Relaxed structures: Pm-3m PrCd(111) on R-3m MgB9N(0001)

1 cell of PrCd(111) on 1 of MgB9N(0001), with [01-1] along [1-210]; the film is strained by +0.6% and +0.6% in the plane and −0.4% along its normal. The learned potential PET-MAD placed the film on the substrate, for up to three pairs of terminations. DFT then relaxed up to 6 Å on each side of the interface, with the rest of the substrate held and the rest of the film rigid, and the same atoms of each slab alone.

The interface (54 B, 6 Cd, 6 Mg, 6 N and 6 Pr atoms), relaxed in r2SCAN+rVV10:
78
Lattice="5.4759 0 0 -2.7379 4.7423 0 0 0 46.08" pbc="T T F"
Mg 5.45 0.011 7.057
B 2.739 0.655 7.167
B 1.937 2.05 7.166
B 3.545 2.05 7.154
B -0.872 2.657 8.305
B 0.871 2.66 8.306
B 0 4.17 8.305
N 0.001 0 9.122
B 0.001 1.488 9.393
B -1.448 3.998 9.392
B 1.45 3.998 9.394
B 2.738 0.099 10.006
B 1.456 2.321 10.005
B 4.023 2.322 10.005
N 2.739 1.581 10.353
B 0.001 2.143 11.056
B -0.882 3.671 11.055
B 0.884 3.672 11.056
B 0 1.006 12.305
B -1.867 4.239 12.305
B 1.867 4.239 12.305
Mg 2.738 1.581 12.446
Mg 0 3.162 13.607
B 0.871 0.503 13.749
B 4.604 0.503 13.749
B 2.738 3.736 13.749
B 1.853 1.07 15.003
B 3.623 1.07 15.003
B 2.738 2.603 15.003
N 0 3.162 15.693
B -1.283 2.421 16.033
B 1.283 2.421 16.033
B 0 4.643 16.033
B 1.283 0.741 16.675
B 4.193 0.741 16.675
B 2.738 3.26 16.675
N 0 0 17.015
B 2.738 0.559 17.704
B 1.853 2.092 17.704
B 3.623 2.092 17.704
B -0.871 2.658 18.959
B 0.871 2.658 18.959
B 0 4.168 18.959
Mg 0 0 19.1
Mg 2.738 1.581 20.262
B 0 2.155 20.403
B -0.871 3.665 20.403
B 0.871 3.665 20.403
B 0 1.019 21.663
B -1.847 4.241 21.66
B 1.847 4.241 21.66
N 2.738 1.589 22.353
B 1.46 0.844 22.7
B 4.015 0.845 22.7
B 2.738 3.071 22.676
B 0 1.667 23.324
B -1.267 3.914 23.321
B 1.267 3.915 23.321
N 0 3.154 23.617
B 2.737 3.698 24.324
B 0.905 0.506 24.417
B 4.572 0.506 24.417
B 2.737 2.321 25.3
Mg 0.001 2.715 25.617
B 1.84 1.065 25.833
B 3.637 1.067 25.833
Pr 2.739 4.259 26.994
Cd -0.003 2.571 28.444
Pr 2.737 1.014 28.58
Cd 2.749 4.122 30.325
Pr 0.014 2.527 31.436
Cd 2.762 0.927 32.464
Pr 2.762 4.089 33.571
Cd 0.021 2.508 34.754
Pr 2.762 0.921 35.778
Cd 2.765 4.078 37.16
Pr 0.03 2.499 38.083
Cd 2.769 0.922 38.929

The strained slab of Pm-3m PrCd(111) alone (6 Cd and 6 Pr atoms), relaxed in r2SCAN+rVV10:
12
Lattice="5.4759 0 0 -2.7379 4.7423 0 0 0 25.6" pbc="T T F"
Pr 2.772 4.132 6.971
Cd 0.039 2.549 7.863
Pr 2.736 0.993 9.045
Cd 2.724 4.163 10.161
Pr -0.007 2.58 11.241
Cd 2.739 0.997 12.326
Pr 2.739 4.158 13.434
Cd -0.002 2.578 14.616
Pr 2.739 0.991 15.641
Cd 2.742 4.147 17.023
Pr 0.007 2.568 17.946
Cd 2.746 0.991 18.792

The interface (54 B, 6 Cd, 6 Mg, 6 N and 6 Pr atoms), relaxed in r2SCAN+rVV10:
78
Lattice="5.4759 0 0 -2.7379 4.7423 0 0 0 46.08" pbc="T T F"
Mg 5.45 0.011 6.846
B 3.545 2.05 6.943
B 2.739 0.655 6.956
B 1.937 2.05 6.955
B -0.872 2.657 8.094
B 0.871 2.66 8.095
B 0 4.17 8.094
N 0.001 0 8.911
B 0.001 1.488 9.182
B -1.448 3.998 9.181
B 1.45 3.998 9.183
B 2.738 0.099 9.795
B 1.456 2.321 9.794
B 4.023 2.322 9.794
N 2.739 1.581 10.142
B 0.001 2.143 10.845
B -0.882 3.671 10.844
B 0.884 3.672 10.845
B 0 1.006 12.094
B -1.867 4.239 12.094
B 1.867 4.239 12.094
Mg 2.738 1.581 12.235
Mg 0 3.162 13.396
B 0.871 0.503 13.538
B 4.604 0.503 13.538
B 2.738 3.736 13.538
B 1.853 1.07 14.792
B 3.623 1.07 14.792
B 2.738 2.603 14.792
N 0 3.162 15.482
B -1.283 2.421 15.822
B 1.283 2.421 15.822
B 0 4.643 15.822
B 1.283 0.741 16.464
B 4.193 0.741 16.464
B 2.738 3.26 16.464
N 0 0 16.804
B 2.738 0.559 17.493
B 1.853 2.092 17.493
B 3.623 2.092 17.493
B -0.871 2.658 18.748
B 0.871 2.658 18.748
B 0 4.168 18.748
Mg 0 0 18.89
Mg 2.738 1.581 20.051
B 0 2.155 20.192
B -0.871 3.665 20.192
B 0.871 3.665 20.192
B 0 1.021 21.446
B -1.854 4.232 21.445
B 1.854 4.232 21.445
N 2.738 1.581 22.138
B 1.456 0.841 22.476
B 4.02 0.841 22.476
B 2.738 3.061 22.476
B 0 1.684 23.116
B -1.281 3.901 23.115
B 1.28 3.901 23.114
N -0.001 3.162 23.433
B 0.89 0.515 24.154
B 4.583 0.516 24.154
B 2.738 3.715 24.153
B 1.892 1.098 25.395
B 3.581 1.096 25.397
B 2.735 2.556 25.395
Mg 0.014 3.188 25.517
Cd 0.001 0.01 26.845
Pr 2.737 1.585 27.967
Cd -0.001 3.161 29.195
Pr 2.734 4.74 30.252
Cd 2.732 1.577 31.397
Pr -0.008 3.157 32.479
Cd 2.73 4.738 33.586
Pr 2.725 1.573 34.724
Cd -0.011 3.157 35.891
Pr 2.728 4.734 36.998
Cd 2.727 1.57 38.086
Pr -0.012 3.148 39.109

The strained slab of Pm-3m PrCd(111) alone (6 Cd and 6 Pr atoms), relaxed in r2SCAN+rVV10:
12
Lattice="5.4759 0 0 -2.7379 4.7423 0 0 0 25.6" pbc="T T F"
Cd 2.727 4.718 6.899
Pr 2.716 1.561 7.805
Cd -0.015 3.138 8.698
Pr 2.736 4.71 9.999
Cd 2.74 1.545 11.068
Pr -0.004 3.126 12.162
Cd 2.734 4.707 13.269
Pr 2.729 1.542 14.407
Cd -0.007 3.126 15.574
Pr 2.732 4.703 16.68
Cd 2.731 1.54 17.769
Pr -0.008 3.117 18.791
